Relaxed surfaces of Nb14S5 (Pnma)

Miller indices refer to the conventional cell with roughly a = 18.5 Å, b = 3.4 Å, c = 19.8 Å. A slab's termination, or an adsorbate's site, needn't be the most stable one. Unless it was free, the lattice is the bulk crystal's, which may come from another functional.

A (100) slab with H added as an adsorbate (1 H, 112 Nb and 40 S atoms), relaxed in r2SCAN with the first 76 atoms held:
153
Lattice="6.7794 0 0 0 19.852 0 0 0 35.1809" pbc="T T F"
S 2.542 1.786 6.322
S 5.932 1.786 6.322
Nb 0.847 3.808 6.547
Nb 4.237 3.808 6.547
Nb 2.542 5.967 7.114
Nb 5.932 5.967 7.114
Nb 0.847 8.163 7.877
Nb 4.237 8.163 7.877
Nb 0.847 0.875 8.023
Nb 4.237 0.875 8.023
S 0.847 18.073 8.36
S 4.237 18.073 8.36
Nb 2.542 3.056 8.638
Nb 5.932 3.056 8.638
Nb 2.542 10.194 9.031
Nb 5.932 10.194 9.031
S 0.847 14.725 9.225
S 4.237 14.725 9.225
Nb 0.847 5.12 9.296
Nb 4.237 5.12 9.296
Nb 2.542 16.568 9.47
Nb 5.932 16.568 9.47
S 2.542 0.656 9.897
S 5.932 0.656 9.897
Nb 2.542 7.189 9.973
Nb 5.932 7.189 9.973
Nb 0.847 12.133 10.287
Nb 4.237 12.133 10.287
Nb 0.847 18.787 10.741
Nb 4.237 18.787 10.741
Nb 0.847 2.271 10.822
Nb 4.237 2.271 10.822
Nb 0.847 9.028 11.094
Nb 4.237 9.028 11.094
S 0.847 6.362 11.619
S 4.237 6.362 11.619
Nb 2.542 4.457 11.714
Nb 5.932 4.457 11.714
Nb 0.847 15.406 11.675
Nb 4.237 15.406 11.675
S 2.542 13.437 11.769
S 5.932 13.437 11.769
Nb 2.542 10.786 12.265
Nb 5.932 10.786 12.265
Nb 2.542 1.004 12.644
Nb 5.932 1.004 12.644
Nb 2.542 17.553 12.613
Nb 5.932 17.553 12.613
Nb 2.542 7.493 13.124
Nb 5.932 7.493 13.124
Nb 0.847 12.619 13.474
Nb 4.237 12.619 13.474
S 0.847 19.16 13.493
S 4.237 19.16 13.493
Nb 0.847 3.301 13.98
Nb 4.237 3.301 13.98
S 2.542 5.167 14.091
S 5.932 5.167 14.091
Nb 2.542 14.716 14.167
Nb 5.932 14.716 14.167
Nb 0.847 9.548 14.284
Nb 4.237 9.548 14.284
Nb 0.847 16.825 14.797
Nb 4.237 16.825 14.797
S 2.542 1.754 15.04
S 5.932 1.754 15.04
Nb 2.542 19.162 15.431
Nb 5.932 19.162 15.431
Nb 0.847 6.38 15.54
Nb 4.237 6.38 15.54
S 2.542 8.321 15.647
S 5.932 8.321 15.647
Nb 2.542 11.546 15.691
Nb 5.932 11.546 15.691
Nb 2.542 4.013 16.359
Nb 5.932 4.013 16.359
Nb 0.848 13.938 16.323
Nb 4.237 13.938 16.323
Nb 0.847 1.621 16.991
Nb 4.237 1.621 16.991
S 0.847 18.243 17.034
S 4.237 18.243 17.034
Nb 2.542 16.301 17.143
Nb 5.932 16.3 17.143
Nb 0.848 9.235 17.252
Nb 4.237 9.235 17.252
S 0.847 11.681 17.642
S 4.237 11.681 17.642
Nb 2.542 6.9 17.882
Nb 5.932 6.901 17.883
Nb 2.542 19.472 18.394
Nb 5.932 19.472 18.394
Nb 0.847 4.792 18.511
Nb 4.237 4.792 18.511
S 0.847 15.091 18.594
S 4.237 15.091 18.594
Nb 2.542 13.225 18.703
Nb 5.932 13.226 18.702
Nb 2.542 2.694 19.203
Nb 5.932 2.693 19.204
S 2.542 9.234 19.192
S 5.932 9.235 19.19
Nb 0.846 17.418 19.558
Nb 4.239 17.418 19.558
Nb 0.847 10.928 20.039
Nb 4.237 10.928 20.039
Nb 0.846 7.625 20.067
Nb 4.238 7.625 20.067
Nb 0.848 0.862 20.412
Nb 4.237 0.862 20.412
S 0.849 3.516 20.904
S 4.235 3.516 20.904
Nb 2.542 5.483 21.007
Nb 5.932 5.482 21.005
Nb 0.848 14.388 20.975
Nb 4.236 14.388 20.975
S 2.542 16.289 21.068
S 5.932 16.29 21.066
Nb 2.542 18.958 21.582
Nb 5.932 18.958 21.584
Nb 2.542 8.858 21.939
Nb 5.932 8.859 21.939
Nb 2.542 12.204 21.858
Nb 5.932 12.198 21.856
Nb 2.542 2.217 22.39
Nb 5.932 2.212 22.385
Nb 0.847 17.124 22.714
Nb 4.238 17.124 22.714
S 0.848 10.583 22.78
S 4.236 10.583 22.78
Nb 0.848 6.639 23.208
Nb 4.237 6.639 23.208
Nb 5.932 15.047 23.381
Nb 2.542 15.053 23.401
S 2.542 4.794 23.454
S 5.932 4.796 23.454
Nb 0.846 0.28 23.65
Nb 4.238 0.28 23.65
Nb 0.851 12.98 24.046
Nb 4.233 12.98 24.046
S 2.542 8.14 24.319
S 5.932 8.144 24.318
Nb 2.542 10.782 24.649
Nb 5.932 10.799 24.645
Nb 5.932 18.111 24.809
Nb 2.542 18.158 24.764
Nb 0.827 15.889 25.587
Nb 4.257 15.889 25.587
Nb 5.932 13.727 26.132
Nb 2.542 13.718 26.165
S 0.858 11.711 26.352
S 4.226 11.711 26.352
H 2.542 15.594 26.726

A (100) slab with N added as an adsorbate (1 N, 112 Nb and 40 S atoms), relaxed in r2SCAN with the first 76 atoms held:
153
Lattice="6.7794 0 0 0 19.852 0 0 0 35.1809" pbc="T T F"
S 2.542 1.786 6.322
S 5.932 1.786 6.322
Nb 0.847 3.808 6.547
Nb 4.237 3.808 6.547
Nb 2.542 5.967 7.114
Nb 5.932 5.967 7.114
Nb 0.847 8.163 7.877
Nb 4.237 8.163 7.877
Nb 0.847 0.875 8.023
Nb 4.237 0.875 8.023
S 0.847 18.073 8.36
S 4.237 18.073 8.36
Nb 2.542 3.056 8.638
Nb 5.932 3.056 8.638
Nb 2.542 10.194 9.031
Nb 5.932 10.194 9.031
S 0.847 14.725 9.225
S 4.237 14.725 9.225
Nb 0.847 5.12 9.296
Nb 4.237 5.12 9.296
Nb 2.542 16.568 9.47
Nb 5.932 16.568 9.47
S 2.542 0.656 9.897
S 5.932 0.656 9.897
Nb 2.542 7.189 9.973
Nb 5.932 7.189 9.973
Nb 0.847 12.133 10.287
Nb 4.237 12.133 10.287
Nb 0.847 18.787 10.741
Nb 4.237 18.787 10.741
Nb 0.847 2.271 10.822
Nb 4.237 2.271 10.822
Nb 0.847 9.028 11.094
Nb 4.237 9.028 11.094
S 0.847 6.362 11.619
S 4.237 6.362 11.619
Nb 2.542 4.457 11.714
Nb 5.932 4.457 11.714
Nb 0.847 15.406 11.675
Nb 4.237 15.406 11.675
S 2.542 13.437 11.769
S 5.932 13.437 11.769
Nb 2.542 10.786 12.265
Nb 5.932 10.786 12.265
Nb 2.542 1.004 12.644
Nb 5.932 1.004 12.644
Nb 2.542 17.553 12.613
Nb 5.932 17.553 12.613
Nb 2.542 7.493 13.124
Nb 5.932 7.493 13.124
Nb 0.847 12.619 13.474
Nb 4.237 12.619 13.474
S 0.847 19.16 13.493
S 4.237 19.16 13.493
Nb 0.847 3.301 13.98
Nb 4.237 3.301 13.98
S 2.542 5.167 14.091
S 5.932 5.167 14.091
Nb 2.542 14.716 14.167
Nb 5.932 14.716 14.167
Nb 0.847 9.548 14.284
Nb 4.237 9.548 14.284
Nb 0.847 16.825 14.797
Nb 4.237 16.825 14.797
S 2.542 1.754 15.04
S 5.932 1.754 15.04
Nb 2.542 19.162 15.431
Nb 5.932 19.162 15.431
Nb 0.847 6.38 15.54
Nb 4.237 6.38 15.54
S 2.542 8.321 15.647
S 5.932 8.321 15.647
Nb 2.542 11.546 15.691
Nb 5.932 11.546 15.691
Nb 2.542 4.013 16.359
Nb 5.932 4.013 16.359
Nb 0.848 13.944 16.325
Nb 4.237 13.944 16.325
Nb 0.848 1.605 16.998
Nb 4.237 1.605 16.998
S 0.849 18.254 17.041
S 4.236 18.254 17.041
Nb 2.542 16.309 17.147
Nb 5.932 16.31 17.147
Nb 0.848 9.241 17.245
Nb 4.236 9.241 17.245
S 0.847 11.686 17.637
S 4.237 11.686 17.637
Nb 2.542 6.903 17.873
Nb 5.932 6.904 17.877
Nb 2.542 19.469 18.414
Nb 5.932 19.46 18.41
Nb 0.849 4.792 18.5
Nb 4.236 4.792 18.5
S 0.846 15.098 18.596
S 4.239 15.098 18.596
Nb 2.542 13.229 18.702
Nb 5.932 13.231 18.701
Nb 2.542 2.691 19.216
Nb 5.932 2.683 19.196
S 2.542 9.241 19.18
S 5.932 9.241 19.179
Nb 0.845 17.419 19.58
Nb 4.24 17.419 19.58
Nb 0.848 7.633 20.049
Nb 4.236 7.633 20.049
Nb 0.847 10.928 20.031
Nb 4.237 10.928 20.031
Nb 0.847 0.866 20.452
Nb 4.238 0.866 20.452
S 0.839 3.542 20.876
S 4.245 3.542 20.876
Nb 2.542 5.5 20.976
Nb 5.932 5.488 20.991
Nb 0.847 14.373 20.969
Nb 4.237 14.373 20.969
S 2.542 16.275 21.085
S 5.932 16.279 21.088
Nb 2.542 18.92 21.594
Nb 5.932 18.935 21.593
Nb 2.542 8.861 21.929
Nb 5.932 8.859 21.924
Nb 2.542 12.189 21.852
Nb 5.932 12.19 21.853
Nb 5.932 2.192 22.346
Nb 2.542 2.435 22.432
S 0.846 10.57 22.774
S 4.238 10.57 22.774
Nb 0.838 17.084 22.752
Nb 4.247 17.084 22.752
Nb 0.829 6.663 23.189
Nb 4.256 6.663 23.189
S 5.932 4.803 23.434
S 2.542 4.85 23.438
Nb 2.542 15.009 23.404
Nb 5.932 15.007 23.402
Nb 0.945 0.261 23.685
Nb 4.14 0.261 23.685
Nb 0.849 12.944 24.048
Nb 4.235 12.944 24.048
N 2.542 1.38 24.114
S 2.542 8.141 24.312
S 5.932 8.151 24.317
Nb 2.542 10.77 24.648
Nb 5.932 10.777 24.648
Nb 2.542 17.916 24.862
Nb 5.932 17.927 24.941
Nb 0.843 15.828 25.604
Nb 4.242 15.828 25.604
Nb 5.932 13.657 26.14
Nb 2.542 13.671 26.152
S 0.854 11.658 26.361
S 4.23 11.658 26.361

A (100) slab with N added as an adsorbate (1 N, 112 Nb and 40 S atoms), relaxed in r2SCAN with the first 76 atoms held:
153
Lattice="6.7794 0 0 0 19.852 0 0 0 35.1809" pbc="T T F"
S 2.542 1.786 6.322
S 5.932 1.786 6.322
Nb 0.847 3.808 6.547
Nb 4.237 3.808 6.547
Nb 2.542 5.967 7.114
Nb 5.932 5.967 7.114
Nb 0.847 8.163 7.877
Nb 4.237 8.163 7.877
Nb 0.847 0.875 8.023
Nb 4.237 0.875 8.023
S 0.847 18.073 8.36
S 4.237 18.073 8.36
Nb 2.542 3.056 8.638
Nb 5.932 3.056 8.638
Nb 2.542 10.194 9.031
Nb 5.932 10.194 9.031
S 0.847 14.725 9.225
S 4.237 14.725 9.225
Nb 0.847 5.12 9.296
Nb 4.237 5.12 9.296
Nb 2.542 16.568 9.47
Nb 5.932 16.568 9.47
S 2.542 0.656 9.897
S 5.932 0.656 9.897
Nb 2.542 7.189 9.973
Nb 5.932 7.189 9.973
Nb 0.847 12.133 10.287
Nb 4.237 12.133 10.287
Nb 0.847 18.787 10.741
Nb 4.237 18.787 10.741
Nb 0.847 2.271 10.822
Nb 4.237 2.271 10.822
Nb 0.847 9.028 11.094
Nb 4.237 9.028 11.094
S 0.847 6.362 11.619
S 4.237 6.362 11.619
Nb 2.542 4.457 11.714
Nb 5.932 4.457 11.714
Nb 0.847 15.406 11.675
Nb 4.237 15.406 11.675
S 2.542 13.437 11.769
S 5.932 13.437 11.769
Nb 2.542 10.786 12.265
Nb 5.932 10.786 12.265
Nb 2.542 1.004 12.644
Nb 5.932 1.004 12.644
Nb 2.542 17.553 12.613
Nb 5.932 17.553 12.613
Nb 2.542 7.493 13.124
Nb 5.932 7.493 13.124
Nb 0.847 12.619 13.474
Nb 4.237 12.619 13.474
S 0.847 19.16 13.493
S 4.237 19.16 13.493
Nb 0.847 3.301 13.98
Nb 4.237 3.301 13.98
S 2.542 5.167 14.091
S 5.932 5.167 14.091
Nb 2.542 14.716 14.167
Nb 5.932 14.716 14.167
Nb 0.847 9.548 14.284
Nb 4.237 9.548 14.284
Nb 0.847 16.825 14.797
Nb 4.237 16.825 14.797
S 2.542 1.754 15.04
S 5.932 1.754 15.04
Nb 2.542 19.162 15.431
Nb 5.932 19.162 15.431
Nb 0.847 6.38 15.54
Nb 4.237 6.38 15.54
S 2.542 8.321 15.647
S 5.932 8.321 15.647
Nb 2.542 11.546 15.691
Nb 5.932 11.546 15.691
Nb 2.542 4.013 16.359
Nb 5.932 4.013 16.359
Nb 0.849 13.94 16.328
Nb 4.236 13.94 16.328
Nb 0.847 1.617 16.986
Nb 4.237 1.617 16.986
S 0.846 18.236 17.034
S 4.238 18.236 17.034
Nb 2.542 16.299 17.147
Nb 5.932 16.296 17.154
Nb 0.847 9.236 17.251
Nb 4.237 9.236 17.251
S 0.847 11.683 17.641
S 4.238 11.683 17.641
Nb 2.542 6.902 17.881
Nb 5.932 6.9 17.88
Nb 2.542 19.465 18.393
Nb 5.932 19.467 18.392
Nb 0.847 4.792 18.507
Nb 4.237 4.792 18.507
S 0.848 15.086 18.608
S 4.237 15.086 18.608
Nb 2.542 13.218 18.718
Nb 5.932 13.226 18.71
Nb 2.542 2.691 19.193
Nb 5.932 2.689 19.193
S 2.542 9.237 19.19
S 5.932 9.237 19.188
Nb 0.849 17.414 19.565
Nb 4.235 17.414 19.565
Nb 0.846 10.929 20.038
Nb 4.239 10.929 20.038
Nb 0.847 7.625 20.06
Nb 4.238 7.625 20.06
Nb 0.849 0.861 20.402
Nb 4.236 0.861 20.402
S 0.849 3.514 20.888
S 4.236 3.514 20.888
Nb 2.542 5.477 20.998
Nb 5.932 5.481 20.997
Nb 0.843 14.389 20.995
Nb 4.242 14.389 20.995
S 2.542 16.289 21.096
S 5.932 16.293 21.097
Nb 2.542 18.958 21.578
Nb 5.932 18.962 21.578
Nb 2.542 8.843 21.936
Nb 5.932 8.847 21.936
Nb 2.542 12.201 21.87
Nb 5.932 12.201 21.862
Nb 2.542 2.222 22.37
Nb 5.932 2.229 22.355
Nb 0.836 17.138 22.743
Nb 4.248 17.138 22.743
S 0.849 10.573 22.761
S 4.236 10.573 22.761
Nb 0.846 6.618 23.194
Nb 4.239 6.618 23.194
S 2.542 4.778 23.448
S 5.932 4.775 23.444
Nb 2.542 15.044 23.414
Nb 5.932 15.026 23.419
Nb 0.838 0.305 23.646
Nb 4.247 0.305 23.646
Nb 0.843 12.95 24.056
Nb 4.242 12.95 24.056
S 2.542 8.114 24.309
S 5.932 8.116 24.31
Nb 5.932 10.745 24.625
Nb 2.542 10.767 24.644
Nb 2.542 18.21 24.734
Nb 5.932 18.299 24.787
Nb 0.949 15.904 25.642
Nb 4.135 15.904 25.642
Nb 5.932 13.654 26.06
Nb 2.542 13.511 26.272
S 0.828 11.598 26.359
S 4.256 11.598 26.359
N 2.542 15.411 26.776

A (100) slab with S added as an adsorbate (112 Nb and 41 S atoms), relaxed in r2SCAN with the first 76 atoms held:
153
Lattice="6.7794 0 0 0 19.852 0 0 0 35.1809" pbc="T T F"
S 2.542 1.786 6.322
S 5.932 1.786 6.322
Nb 0.847 3.808 6.547
Nb 4.237 3.808 6.547
Nb 2.542 5.967 7.114
Nb 5.932 5.967 7.114
Nb 0.847 8.163 7.877
Nb 4.237 8.163 7.877
Nb 0.847 0.875 8.023
Nb 4.237 0.875 8.023
S 0.847 18.073 8.36
S 4.237 18.073 8.36
Nb 2.542 3.056 8.638
Nb 5.932 3.056 8.638
Nb 2.542 10.194 9.031
Nb 5.932 10.194 9.031
S 0.847 14.725 9.225
S 4.237 14.725 9.225
Nb 0.847 5.12 9.296
Nb 4.237 5.12 9.296
Nb 2.542 16.568 9.47
Nb 5.932 16.568 9.47
S 2.542 0.656 9.897
S 5.932 0.656 9.897
Nb 2.542 7.189 9.973
Nb 5.932 7.189 9.973
Nb 0.847 12.133 10.287
Nb 4.237 12.133 10.287
Nb 0.847 18.787 10.741
Nb 4.237 18.787 10.741
Nb 0.847 2.271 10.822
Nb 4.237 2.271 10.822
Nb 0.847 9.028 11.094
Nb 4.237 9.028 11.094
S 0.847 6.362 11.619
S 4.237 6.362 11.619
Nb 2.542 4.457 11.714
Nb 5.932 4.457 11.714
Nb 0.847 15.406 11.675
Nb 4.237 15.406 11.675
S 2.542 13.437 11.769
S 5.932 13.437 11.769
Nb 2.542 10.786 12.265
Nb 5.932 10.786 12.265
Nb 2.542 1.004 12.644
Nb 5.932 1.004 12.644
Nb 2.542 17.553 12.613
Nb 5.932 17.553 12.613
Nb 2.542 7.493 13.124
Nb 5.932 7.493 13.124
Nb 0.847 12.619 13.474
Nb 4.237 12.619 13.474
S 0.847 19.16 13.493
S 4.237 19.16 13.493
Nb 0.847 3.301 13.98
Nb 4.237 3.301 13.98
S 2.542 5.167 14.091
S 5.932 5.167 14.091
Nb 2.542 14.716 14.167
Nb 5.932 14.716 14.167
Nb 0.847 9.548 14.284
Nb 4.237 9.548 14.284
Nb 0.847 16.825 14.797
Nb 4.237 16.825 14.797
S 2.542 1.754 15.04
S 5.932 1.754 15.04
Nb 2.542 19.162 15.431
Nb 5.932 19.162 15.431
Nb 0.847 6.38 15.54
Nb 4.237 6.38 15.54
S 2.542 8.321 15.647
S 5.932 8.321 15.647
Nb 2.542 11.546 15.691
Nb 5.932 11.546 15.691
Nb 2.542 4.013 16.359
Nb 5.932 4.013 16.359
Nb 0.847 13.942 16.325
Nb 4.237 13.94 16.325
Nb 0.847 1.615 16.992
Nb 4.237 1.614 16.989
S 0.847 18.242 17.036
S 4.237 18.247 17.035
Nb 2.546 16.302 17.145
Nb 5.928 16.302 17.145
Nb 0.847 9.238 17.251
Nb 4.237 9.237 17.25
S 0.847 11.686 17.641
S 4.237 11.681 17.641
Nb 2.541 6.901 17.881
Nb 5.933 6.901 17.881
Nb 2.54 19.47 18.396
Nb 5.934 19.47 18.396
Nb 0.847 4.789 18.513
Nb 4.237 4.793 18.504
S 0.847 15.092 18.597
S 4.237 15.099 18.601
Nb 2.548 13.228 18.702
Nb 5.926 13.228 18.702
Nb 2.543 2.69 19.202
Nb 5.931 2.69 19.202
S 2.542 9.237 19.188
S 5.932 9.237 19.188
Nb 0.847 17.419 19.567
Nb 4.237 17.427 19.573
Nb 0.847 10.932 20.038
Nb 4.237 10.931 20.037
Nb 0.847 7.626 20.064
Nb 4.237 7.628 20.063
Nb 0.847 0.863 20.414
Nb 4.237 0.868 20.42
S 0.847 3.512 20.903
S 4.237 3.542 20.887
Nb 2.54 5.487 20.999
Nb 5.934 5.487 20.999
Nb 0.847 14.374 20.97
Nb 4.237 14.383 20.981
S 2.546 16.287 21.078
S 5.928 16.286 21.078
Nb 2.542 18.961 21.595
Nb 5.932 18.96 21.595
Nb 2.543 8.858 21.937
Nb 5.93 8.858 21.937
Nb 2.543 12.197 21.857
Nb 5.931 12.197 21.857
Nb 2.58 2.242 22.365
Nb 5.894 2.242 22.366
Nb 0.847 17.093 22.692
Nb 4.237 17.123 22.731
S 0.847 10.575 22.768
S 4.237 10.583 22.793
Nb 0.847 6.635 23.205
Nb 4.237 6.642 23.206
S 2.545 4.795 23.448
S 5.929 4.795 23.447
Nb 2.547 15.037 23.4
Nb 5.927 15.037 23.4
Nb 0.847 0.261 23.597
Nb 4.237 0.303 23.707
Nb 0.847 12.965 24.044
Nb 4.237 12.968 24.061
S 2.538 8.141 24.318
S 5.936 8.141 24.318
Nb 2.517 10.786 24.654
Nb 5.956 10.785 24.654
Nb 2.458 18.067 24.838
Nb 6.015 18.068 24.838
Nb 0.847 15.825 25.592
Nb 4.236 15.899 25.598
Nb 2.574 13.692 26.144
Nb 5.9 13.693 26.145
S 4.236 19.133 26.122
S 4.237 11.646 26.36
S 0.847 11.72 26.359

A (100) slab with S added as an adsorbate (112 Nb and 41 S atoms), relaxed in r2SCAN with the first 76 atoms held:
153
Lattice="6.7794 0 0 0 19.852 0 0 0 35.1809" pbc="T T F"
S 2.542 1.786 6.322
S 5.932 1.786 6.322
Nb 0.847 3.808 6.547
Nb 4.237 3.808 6.547
Nb 2.542 5.967 7.114
Nb 5.932 5.967 7.114
Nb 0.847 8.163 7.877
Nb 4.237 8.163 7.877
Nb 0.847 0.875 8.023
Nb 4.237 0.875 8.023
S 0.847 18.073 8.36
S 4.237 18.073 8.36
Nb 2.542 3.056 8.638
Nb 5.932 3.056 8.638
Nb 2.542 10.194 9.031
Nb 5.932 10.194 9.031
S 0.847 14.725 9.225
S 4.237 14.725 9.225
Nb 0.847 5.12 9.296
Nb 4.237 5.12 9.296
Nb 2.542 16.568 9.47
Nb 5.932 16.568 9.47
S 2.542 0.656 9.897
S 5.932 0.656 9.897
Nb 2.542 7.189 9.973
Nb 5.932 7.189 9.973
Nb 0.847 12.133 10.287
Nb 4.237 12.133 10.287
Nb 0.847 18.787 10.741
Nb 4.237 18.787 10.741
Nb 0.847 2.271 10.822
Nb 4.237 2.271 10.822
Nb 0.847 9.028 11.094
Nb 4.237 9.028 11.094
S 0.847 6.362 11.619
S 4.237 6.362 11.619
Nb 2.542 4.457 11.714
Nb 5.932 4.457 11.714
Nb 0.847 15.406 11.675
Nb 4.237 15.406 11.675
S 2.542 13.437 11.769
S 5.932 13.437 11.769
Nb 2.542 10.786 12.265
Nb 5.932 10.786 12.265
Nb 2.542 1.004 12.644
Nb 5.932 1.004 12.644
Nb 2.542 17.553 12.613
Nb 5.932 17.553 12.613
Nb 2.542 7.493 13.124
Nb 5.932 7.493 13.124
Nb 0.847 12.619 13.474
Nb 4.237 12.619 13.474
S 0.847 19.16 13.493
S 4.237 19.16 13.493
Nb 0.847 3.301 13.98
Nb 4.237 3.301 13.98
S 2.542 5.167 14.091
S 5.932 5.167 14.091
Nb 2.542 14.716 14.167
Nb 5.932 14.716 14.167
Nb 0.847 9.548 14.284
Nb 4.237 9.548 14.284
Nb 0.847 16.825 14.797
Nb 4.237 16.825 14.797
S 2.542 1.754 15.04
S 5.932 1.754 15.04
Nb 2.542 19.162 15.431
Nb 5.932 19.162 15.431
Nb 0.847 6.38 15.54
Nb 4.237 6.38 15.54
S 2.542 8.321 15.647
S 5.932 8.321 15.647
Nb 2.542 11.546 15.691
Nb 5.932 11.546 15.691
Nb 2.542 4.013 16.359
Nb 5.932 4.013 16.359
Nb 0.848 13.939 16.324
Nb 4.236 13.939 16.324
Nb 0.847 1.618 16.991
Nb 4.237 1.618 16.991
S 0.847 18.244 17.032
S 4.238 18.244 17.032
Nb 2.542 16.304 17.144
Nb 5.932 16.302 17.148
Nb 0.849 9.235 17.252
Nb 4.235 9.235 17.252
S 0.848 11.682 17.641
S 4.237 11.682 17.641
Nb 2.542 6.9 17.882
Nb 5.932 6.899 17.881
Nb 2.542 19.468 18.395
Nb 5.932 19.471 18.397
Nb 0.848 4.79 18.51
Nb 4.237 4.79 18.51
S 0.848 15.09 18.596
S 4.236 15.09 18.596
Nb 2.542 13.22 18.705
Nb 5.932 13.226 18.707
Nb 2.542 2.691 19.205
Nb 5.932 2.692 19.202
S 2.542 9.232 19.192
S 5.932 9.234 19.189
Nb 0.852 17.42 19.558
Nb 4.233 17.42 19.558
Nb 0.85 10.927 20.037
Nb 4.235 10.927 20.037
Nb 0.846 7.623 20.064
Nb 4.238 7.623 20.064
Nb 0.851 0.862 20.413
Nb 4.234 0.862 20.413
S 0.846 3.516 20.901
S 4.238 3.516 20.901
Nb 2.542 5.48 21.004
Nb 5.932 5.481 21.005
Nb 0.847 14.388 20.978
Nb 4.237 14.388 20.978
S 2.542 16.286 21.084
S 5.932 16.302 21.066
Nb 2.542 18.965 21.603
Nb 5.932 18.966 21.587
Nb 5.932 8.849 21.941
Nb 2.542 8.853 21.938
Nb 2.542 12.202 21.858
Nb 5.932 12.19 21.854
Nb 2.542 2.219 22.395
Nb 5.932 2.222 22.387
Nb 0.843 17.126 22.715
Nb 4.241 17.126 22.715
S 0.848 10.575 22.779
S 4.236 10.575 22.779
Nb 0.845 6.634 23.207
Nb 4.239 6.634 23.207
Nb 2.542 15.045 23.417
Nb 5.932 15.02 23.357
S 2.542 4.792 23.455
S 5.932 4.79 23.453
Nb 0.855 0.3 23.64
Nb 4.229 0.3 23.64
Nb 0.85 12.967 24.039
Nb 4.234 12.967 24.039
S 2.542 8.133 24.319
S 5.932 8.136 24.323
Nb 5.932 10.788 24.638
Nb 2.542 10.775 24.652
Nb 5.932 18.173 24.772
Nb 2.542 18.025 24.869
Nb 0.761 15.89 25.571
Nb 4.324 15.89 25.571
Nb 5.932 13.649 26.099
Nb 2.542 13.72 26.197
S 0.876 11.714 26.354
S 4.209 11.714 26.354
S 2.542 16.197 27.191

A (100) slab (56 Nb and 20 S atoms), relaxed in RPBE:
76
Lattice="3.411 0 0 0 20.0003 0 0 0 35.3299" pbc="T T F"
S 2.558 1.773 7.572
Nb 0.853 3.821 7.796
Nb 2.558 6 8.366
Nb 0.853 8.223 9.148
Nb 0.853 0.867 9.288
S 0.853 18.198 9.637
Nb 2.558 3.073 9.895
Nb 2.558 10.27 10.32
S 0.853 14.834 10.525
Nb 0.853 5.156 10.555
Nb 2.558 16.692 10.764
S 2.558 0.658 11.172
Nb 2.558 7.241 11.245
Nb 0.853 12.234 11.609
Nb 0.853 18.937 12.025
Nb 0.853 2.284 12.097
Nb 0.853 9.1 12.376
S 0.853 6.405 12.899
Nb 2.558 4.491 12.985
Nb 0.853 15.521 12.991
S 2.558 13.546 13.088
Nb 2.558 10.87 13.572
Nb 2.558 0.994 13.947
Nb 2.558 17.691 13.922
Nb 2.558 7.546 14.408
Nb 0.853 12.72 14.8
S 0.853 19.304 14.808
Nb 0.853 3.324 15.275
S 2.558 5.206 15.379
Nb 2.558 14.836 15.494
Nb 0.853 9.624 15.592
Nb 0.853 16.954 16.126
S 2.558 1.769 16.348
Nb 0.853 6.44 16.84
Nb 2.558 19.307 16.755
S 2.558 8.395 16.955
Nb 2.558 11.645 17.028
Nb 2.558 4.053 17.668
Nb 0.853 14.054 17.662
Nb 0.853 1.645 18.302
S 0.853 18.395 18.374
Nb 2.558 16.44 18.489
Nb 0.853 9.307 18.575
S 0.853 11.769 18.982
Nb 2.558 6.954 19.204
Nb 2.558 19.624 19.738
Nb 0.853 4.836 19.836
S 0.853 15.207 19.951
Nb 2.558 13.324 20.055
Nb 2.558 2.72 20.529
S 2.558 9.304 20.522
Nb 0.853 17.546 20.922
Nb 0.853 7.691 21.407
Nb 0.853 10.995 21.383
Nb 0.853 0.87 21.758
S 0.853 3.546 22.242
Nb 2.558 5.521 22.339
Nb 0.853 14.491 22.345
S 2.558 16.405 22.431
Nb 2.558 19.1 22.954
Nb 2.558 12.284 23.232
Nb 2.558 8.936 23.305
Nb 2.558 2.234 23.721
Nb 0.853 17.241 24.085
S 0.853 10.658 24.158
Nb 0.853 6.691 24.566
S 2.558 4.834 24.805
Nb 2.558 15.156 24.775
Nb 0.853 0.27 25.009
Nb 0.853 13.073 25.435
S 2.558 8.198 25.693
Nb 2.558 10.868 26.042
Nb 2.558 18.223 26.182
Nb 0.853 16 26.963
Nb 2.558 13.821 27.534
S 0.853 11.773 27.758
